Relaxed crystal structures

CaHgGe (P63mc), relaxed in r2SCAN:
{"group": "P6_3mc", "cell": {"a": 4.593, "c": 7.637}, "sites": [["Ca", "2a", 0, 0, 0], ["Hg", "2b", "1/3", "2/3", 0.2854], ["Ge", "2b", "1/3", "2/3", 0.698]]}

SrHgSn (P3m1), relaxed in r2SCAN:
{"group": "P3m1", "cell": {"a": 4.83, "c": 13.7}, "sites": [["Sr", "1a", 0, 0, 0], ["Sr", "1a", 0, 0, 0.3344], ["Sr", "1a", 0, 0, 0.6636], ["Hg", "1c", "2/3", "1/3", 0.1835], ["Sn", "1b", "1/3", "2/3", 0.1601], ["Hg", "1b", "1/3", "2/3", 0.5184], ["Sn", "1c", "2/3", "1/3", 0.4895], ["Hg", "1c", "2/3", "1/3", 0.8439], ["Sn", "1b", "1/3", "2/3", 0.8187]]}

SrHgPb (P3m1), relaxed in r2SCAN:
{"group": "P3m1", "cell": {"a": 4.999, "c": 13.058}, "sites": [["Sr", "1a", 0, 0, 0], ["Sr", "1a", 0, 0, 0.3334], ["Sr", "1a", 0, 0, 0.661], ["Hg", "1c", "2/3", "1/3", 0.2026], ["Pb", "1b", "1/3", "2/3", 0.1479], ["Hg", "1b", "1/3", "2/3", 0.5362], ["Pb", "1c", "2/3", "1/3", 0.479], ["Hg", "1c", "2/3", "1/3", 0.852], ["Pb", "1b", "1/3", "2/3", 0.8084]]}

CaZnSn (P-6m2), relaxed in r2SCAN:
{"group": "P-6m2", "cell": {"a": 4.509, "c": 12.979}, "sites": [["Ca", "1a", 0, 0, 0], ["Ca", "2g", 0, 0, 0.3354], ["Zn", "1d", "1/3", "2/3", 0.5], ["Zn", "2i", "2/3", "1/3", 0.166], ["Sn", "1f", "2/3", "1/3", 0.5], ["Sn", "2h", "1/3", "2/3", 0.1725]]}

BaHgPb (P63mc), relaxed in r2SCAN:
{"group": "P6_3mc", "cell": {"a": 5.146, "c": 8.963}, "sites": [["Ba", "2a", 0, 0, 0], ["Hg", "2b", "1/3", "2/3", 0.2836], ["Pb", "2b", "1/3", "2/3", 0.7193]]}

BaCdPb (P-6m2), relaxed in r2SCAN:
{"group": "P-6m2", "cell": {"a": 5.03, "c": 14.799}, "sites": [["Ba", "1a", 0, 0, 0], ["Ba", "2g", 0, 0, 0.3351], ["Cd", "1d", "1/3", "2/3", 0.5], ["Cd", "2i", "2/3", "1/3", 0.1669], ["Pb", "1f", "2/3", "1/3", 0.5], ["Pb", "2h", "1/3", "2/3", 0.1731]]}

BaHgPb (P-3m1), relaxed in r2SCAN:
{"group": "P-3m1", "cell": {"a": 5.152, "c": 9.133}, "sites": [["Ba", "2c", 0, 0, 0.23], ["Hg", "2d", "1/3", "2/3", 0.0046], ["Pb", "2d", "1/3", "2/3", 0.4394]]}

SrHgSn (P63mc), relaxed in PBEsol:
{"group": "P6_3mc", "cell": {"a": 4.919, "c": 7.998}, "sites": [["Sr", "2a", 0, 0, 0], ["Hg", "2b", "1/3", "2/3", 0.3016], ["Sn", "2b", "1/3", "2/3", 0.7142]]}
